Relaxed point defects in AuCu5Al4Ga2O12 (P2/m)

Each is one defect in a periodic cell, named by the atoms that it adds and removes. Nearby atoms may have rearranged, and its site needn't be the most stable one. Unless it was free, the lattice is the bulk crystal's, which may come from another functional.

N in place of one O atom (Al32Au8Cu40Ga16NO95, atomic moments summing to 1.1 μB), loosely relaxed in r2SCAN:
192
Lattice="10.0106 -8.6682 -0.0123 -10.0106 -8.6682 0.0123 -6.654 0 -11.503" pbc="T T T"
Cu -6.65 -14.459 -11.499
Cu -9.156 -13.003 -11.496
Cu -4.154 -13.001 -11.499
Cu -11.662 -11.557 -11.492
Cu -6.656 -11.558 -11.499
Cu -1.647 -11.556 -11.506
Cu -14.176 -10.191 -11.492
Cu -9.16 -10.182 -11.498
Cu -4.151 -10.181 -11.502
Cu 0.869 -10.167 -11.509
Au -16.659 -8.668 -11.488
Au -6.656 -8.668 -11.501
Au -1.645 -8.668 -11.507
Cu -9.159 -7.154 -11.498
Cu -4.15 -7.154 -11.502
Cu 0.871 -7.17 -11.509
Cu -14.174 -7.146 -11.492
Cu -11.662 -5.78 -11.492
Cu -6.655 -5.777 -11.499
Cu -1.647 -5.781 -11.506
Cu -9.156 -4.334 -11.496
Cu -4.155 -4.336 -11.5
Cu -6.648 -2.878 -11.499
O -4.099 -15.789 -9.63
O -6.626 -14.446 -9.617
O -9.222 -12.997 -9.615
O -4.21 -12.988 -9.616
O -11.63 -11.521 -9.611
O -6.631 -11.506 -9.617
O -1.63 -11.518 -9.623
O -9.138 -10.172 -9.616
O -4.129 -10.17 -9.619
O 0.848 -10.189 -9.629
N 3.307 -8.669 -9.58
O -9.138 -7.164 -9.615
O -4.13 -7.168 -9.619
O 0.847 -7.15 -9.629
O -11.629 -5.816 -9.611
O -6.632 -5.831 -9.617
O -1.63 -5.819 -9.623
O -9.222 -4.34 -9.615
O -4.21 -4.349 -9.615
O -6.626 -2.892 -9.617
O -4.099 -1.548 -9.629
O -11.72 -8.668 -9.521
O -6.715 -8.668 -9.524
O -1.711 -8.669 -9.529
Al 2.54 -10.132 -8.67
Ga -15.043 -8.668 -8.692
Al 2.54 -7.205 -8.67
Al -4.992 -14.435 -8.616
Ga -7.493 -13.005 -8.616
Ga -2.488 -12.999 -8.626
Al -9.998 -11.565 -8.622
Al -4.992 -11.558 -8.624
Al 0.016 -11.562 -8.63
Al -12.508 -10.154 -8.619
Al -7.495 -10.151 -8.625
Al -2.485 -10.151 -8.626
Ga -10.003 -8.669 -8.623
Ga -4.991 -8.668 -8.622
Ga 0.025 -8.668 -8.633
Al -12.508 -7.182 -8.619
Al -7.495 -7.185 -8.625
Al -2.485 -7.186 -8.626
Al -9.998 -5.772 -8.621
Al -4.992 -5.778 -8.624
Al 0.017 -5.775 -8.631
Ga -7.492 -4.332 -8.617
Ga -2.487 -4.337 -8.627
Al -4.992 -2.901 -8.617
O 1.655 -11.513 -7.65
O -13.31 -8.668 -7.742
O -8.277 -8.668 -7.731
O -3.268 -8.668 -7.727
O 1.718 -8.669 -7.718
O 1.655 -5.824 -7.651
O -5.839 -15.786 -7.609
O -3.34 -14.475 -7.631
O -5.763 -12.979 -7.627
O -0.76 -13.002 -7.637
O -8.36 -11.511 -7.631
O -3.352 -11.508 -7.633
O -10.861 -10.172 -7.63
O -5.854 -10.167 -7.633
O -0.853 -10.176 -7.636
O -10.861 -7.163 -7.629
O -5.854 -7.168 -7.632
O -0.853 -7.16 -7.637
O -8.36 -5.824 -7.63
O -3.352 -5.827 -7.633
O -5.763 -4.356 -7.626
O -0.76 -4.335 -7.637
O -3.34 -2.861 -7.631
O -5.84 -1.549 -7.608
Cu -0.825 -12.998 -5.753
Cu 1.683 -11.548 -5.765
Cu -0.822 -10.181 -5.754
Cu 4.186 -10.205 -5.759
Au -8.328 -8.668 -5.754
Au 6.663 -8.668 -5.781
Cu -0.823 -7.156 -5.754
Cu 4.184 -7.134 -5.759
Cu 1.683 -5.788 -5.765
Cu -0.822 -4.339 -5.753
Cu -3.329 -14.443 -5.75
Cu -5.831 -12.996 -5.746
Cu -8.333 -11.559 -5.745
Cu -3.328 -11.555 -5.749
Cu -10.843 -10.185 -5.748
Cu -5.829 -10.181 -5.747
Au -3.328 -8.668 -5.748
Au 1.664 -8.669 -5.746
Cu -10.845 -7.151 -5.748
Cu -5.83 -7.156 -5.747
Cu -8.333 -5.778 -5.746
Cu -3.326 -5.782 -5.749
Cu -5.828 -4.341 -5.746
Cu -3.326 -2.894 -5.75
O -0.808 -15.819 -3.88
O -3.306 -14.485 -3.863
O -5.893 -13.001 -3.857
O -0.888 -12.999 -3.866
O -8.31 -11.516 -3.859
O -3.304 -11.516 -3.861
O 1.701 -11.517 -3.871
O -5.807 -10.175 -3.859
O -0.804 -10.174 -3.865
O 4.202 -10.175 -3.871
O -5.807 -7.161 -3.859
O -0.804 -7.163 -3.865
O 4.202 -7.162 -3.87
O -8.309 -5.821 -3.86
O -3.304 -5.821 -3.862
O 1.701 -5.82 -3.871
O -5.893 -4.336 -3.858
O -0.888 -4.339 -3.865
O -3.306 -2.852 -3.862
O -0.808 -1.518 -3.88
O -8.38 -8.668 -3.777
O -3.388 -8.668 -3.768
O 1.62 -8.669 -3.767
O 6.623 -8.669 -3.797
Al -1.665 -14.44 -2.876
Ga -4.168 -13.002 -2.868
Ga 0.838 -13.004 -2.877
Al -6.672 -11.562 -2.867
Al -1.664 -11.563 -2.873
Al 3.341 -11.564 -2.88
Al -4.167 -10.152 -2.87
Al 0.84 -10.152 -2.877
Al -9.176 -10.146 -2.872
Al 5.848 -10.15 -2.887
Ga -11.671 -8.668 -2.878
Ga -6.67 -8.668 -2.869
Ga -1.664 -8.668 -2.875
Ga 3.342 -8.668 -2.88
Al -9.176 -7.191 -2.872
Al -4.167 -7.185 -2.87
Al 0.84 -7.185 -2.877
Al 5.848 -7.187 -2.887
Al -6.672 -5.774 -2.867
Al -1.663 -5.774 -2.873
Al 3.341 -5.772 -2.88
Ga -4.167 -4.335 -2.868
Ga 0.838 -4.332 -2.878
Al -1.664 -2.896 -2.876
O -9.956 -8.668 -2.008
O -4.947 -8.668 -1.969
O 0.058 -8.668 -1.975
O 5.068 -8.668 -1.983
O -2.522 -15.832 -1.883
O -0.025 -14.49 -1.887
O -2.44 -13.001 -1.879
O 2.564 -13.003 -1.884
O -5.031 -11.514 -1.875
O -0.023 -11.516 -1.882
O 4.982 -11.514 -1.889
O -7.532 -10.171 -1.875
O -2.525 -10.173 -1.879
O 2.483 -10.175 -1.883
O -7.532 -7.163 -1.875
O -2.526 -7.162 -1.879
O 2.482 -7.161 -1.883
O -5.031 -5.821 -1.875
O -0.024 -5.82 -1.882
O 4.983 -5.822 -1.889
O -2.441 -4.335 -1.878
O 2.564 -4.333 -1.884
O -0.026 -2.846 -1.886
O -2.522 -1.504 -1.883
Au -5.01 -8.668 0.007

N in place of one O atom (Al32Au8Cu40Ga16NO95, charge +1), loosely relaxed in r2SCAN:
192
Lattice="10.0106 -8.6682 -0.0123 -10.0106 -8.6682 0.0123 -6.654 0 -11.503" pbc="T T T"
Cu -6.65 -14.465 -11.499
Cu -9.157 -13.002 -11.496
Cu -4.153 -13 -11.5
Cu -11.661 -11.557 -11.493
Cu -6.657 -11.555 -11.499
Cu -1.648 -11.555 -11.506
Cu -9.16 -10.182 -11.498
Cu -4.152 -10.181 -11.502
Cu 0.866 -10.164 -11.509
Au -16.661 -8.668 -11.488
Au -6.655 -8.668 -11.501
Au -1.645 -8.668 -11.507
Cu -9.158 -7.156 -11.498
Cu -4.15 -7.155 -11.502
Cu 0.87 -7.174 -11.509
Cu -11.662 -5.781 -11.493
Cu -6.654 -5.78 -11.499
Cu -1.648 -5.782 -11.506
Cu -9.157 -4.335 -11.496
Cu -4.154 -4.338 -11.5
Cu -6.647 -2.874 -11.499
O -4.1 -15.79 -9.631
O -6.626 -14.448 -9.618
O -9.222 -12.998 -9.616
O -4.211 -12.989 -9.617
O -11.629 -11.521 -9.611
O -6.631 -11.507 -9.618
O -1.63 -11.518 -9.623
O -9.138 -10.173 -9.617
O -4.13 -10.17 -9.62
O 0.848 -10.188 -9.631
N 3.306 -8.669 -9.58
O -9.138 -7.165 -9.617
O -4.13 -7.168 -9.619
O 0.848 -7.151 -9.63
O -11.629 -5.817 -9.611
O -6.631 -5.831 -9.618
O -1.629 -5.82 -9.623
O -9.221 -4.34 -9.616
O -4.211 -4.349 -9.617
O -6.627 -2.89 -9.618
O -4.1 -1.547 -9.63
O -11.72 -8.668 -9.521
O -6.714 -8.669 -9.524
O -1.711 -8.669 -9.529
Al 2.538 -10.133 -8.671
Ga -15.042 -8.668 -8.691
Al 2.539 -7.204 -8.67
Al -4.992 -14.435 -8.617
Ga -7.493 -13.005 -8.616
Ga -2.487 -12.999 -8.627
Al -9.998 -11.565 -8.621
Al -4.992 -11.559 -8.624
Al 0.016 -11.563 -8.631
Al -12.508 -10.154 -8.62
Al -7.495 -10.152 -8.625
Al -2.485 -10.151 -8.626
Ga -10.002 -8.669 -8.625
Ga -4.991 -8.668 -8.623
Ga 0.024 -8.668 -8.634
Al -12.508 -7.182 -8.62
Al -7.495 -7.185 -8.626
Al -2.485 -7.185 -8.626
Al -9.998 -5.771 -8.622
Al -4.991 -5.777 -8.624
Al 0.017 -5.774 -8.631
Ga -7.492 -4.332 -8.617
Ga -2.487 -4.337 -8.628
Al -4.991 -2.901 -8.618
O -13.311 -8.667 -7.741
O -8.277 -8.668 -7.73
O -3.268 -8.668 -7.726
O 1.719 -8.669 -7.717
O -5.84 -15.788 -7.607
O -3.341 -14.476 -7.631
O -5.763 -12.981 -7.625
O -0.759 -13.001 -7.635
O -8.359 -11.511 -7.629
O -3.352 -11.508 -7.631
O 1.655 -11.511 -7.648
O -10.861 -10.172 -7.628
O -5.853 -10.167 -7.63
O -0.852 -10.175 -7.634
O -10.861 -7.164 -7.627
O -5.854 -7.168 -7.63
O -0.852 -7.161 -7.633
O -8.359 -5.824 -7.628
O -3.352 -5.826 -7.631
O 1.655 -5.825 -7.649
O -5.764 -4.354 -7.625
O -0.76 -4.335 -7.634
O -3.342 -2.859 -7.63
O -5.841 -1.545 -7.607
Cu -3.328 -14.445 -5.75
Cu -0.825 -12.998 -5.753
Cu 1.684 -11.546 -5.764
Cu -0.821 -10.181 -5.754
Cu 4.187 -10.21 -5.76
Au -8.328 -8.668 -5.754
Au 6.663 -8.669 -5.781
Cu -0.822 -7.157 -5.753
Cu 4.184 -7.135 -5.759
Cu 1.681 -5.788 -5.765
Cu -0.821 -4.337 -5.753
Cu -5.832 -12.997 -5.746
Cu -8.333 -11.558 -5.746
Cu -3.327 -11.554 -5.749
Cu -10.843 -10.184 -5.749
Cu -5.83 -10.18 -5.747
Au -3.328 -8.668 -5.748
Au 1.664 -8.669 -5.746
Cu -10.845 -7.151 -5.749
Cu -5.83 -7.154 -5.747
Cu -8.331 -5.779 -5.746
Cu -3.327 -5.781 -5.749
Cu -5.827 -4.34 -5.746
Cu -3.326 -2.892 -5.75
O -0.808 -15.82 -3.883
O -3.306 -14.486 -3.865
O -5.894 -13.001 -3.86
O -0.887 -13 -3.867
O -8.31 -11.516 -3.861
O -3.304 -11.517 -3.864
O 1.702 -11.518 -3.873
O -5.807 -10.175 -3.863
O -0.803 -10.174 -3.868
O 4.202 -10.175 -3.874
O -5.807 -7.162 -3.862
O -0.804 -7.164 -3.867
O 4.201 -7.163 -3.873
O -8.309 -5.821 -3.862
O -3.304 -5.821 -3.864
O 1.701 -5.821 -3.872
O -5.894 -4.336 -3.86
O -0.888 -4.338 -3.868
O -3.306 -2.852 -3.864
O -0.808 -1.518 -3.883
O -8.381 -8.668 -3.779
O -3.388 -8.668 -3.77
O 1.621 -8.669 -3.769
O 6.622 -8.669 -3.799
Al -1.665 -14.44 -2.876
Ga -4.168 -13.002 -2.867
Ga 0.838 -13.005 -2.876
Al -6.672 -11.562 -2.867
Al -1.664 -11.564 -2.873
Al 3.341 -11.565 -2.879
Al -4.167 -10.153 -2.87
Al 0.839 -10.152 -2.876
Al 5.847 -10.15 -2.887
Al -9.176 -10.146 -2.873
Ga -11.671 -8.668 -2.879
Ga -6.669 -8.668 -2.871
Ga -1.664 -8.668 -2.873
Ga 3.342 -8.668 -2.878
Al -9.176 -7.191 -2.873
Al -4.167 -7.184 -2.87
Al 0.839 -7.184 -2.876
Al 5.847 -7.186 -2.887
Al -6.671 -5.774 -2.867
Al -1.664 -5.773 -2.873
Al 3.341 -5.772 -2.879
Ga -4.168 -4.335 -2.868
Ga 0.838 -4.332 -2.877
Al -1.664 -2.897 -2.876
O -9.956 -8.668 -2.008
O -4.947 -8.668 -1.969
O 0.058 -8.668 -1.975
O 5.067 -8.668 -1.983
O -2.522 -15.833 -1.882
O -0.025 -14.492 -1.885
O -2.441 -13.002 -1.877
O 2.563 -13.002 -1.882
O -5.031 -11.514 -1.875
O -0.023 -11.516 -1.881
O 4.982 -11.514 -1.888
O -7.531 -10.17 -1.875
O -2.525 -10.173 -1.878
O 2.483 -10.175 -1.882
O -7.532 -7.164 -1.874
O -2.525 -7.162 -1.877
O 2.482 -7.161 -1.882
O -5.031 -5.821 -1.875
O -0.024 -5.82 -1.881
O 4.982 -5.823 -1.889
O -2.44 -4.334 -1.877
O 2.564 -4.333 -1.883
O -0.026 -2.844 -1.885
O -2.522 -1.502 -1.881
Cu -7.521 -10.186 0.01
Au -5.011 -8.668 0.007
Cu -7.518 -7.15 0.01
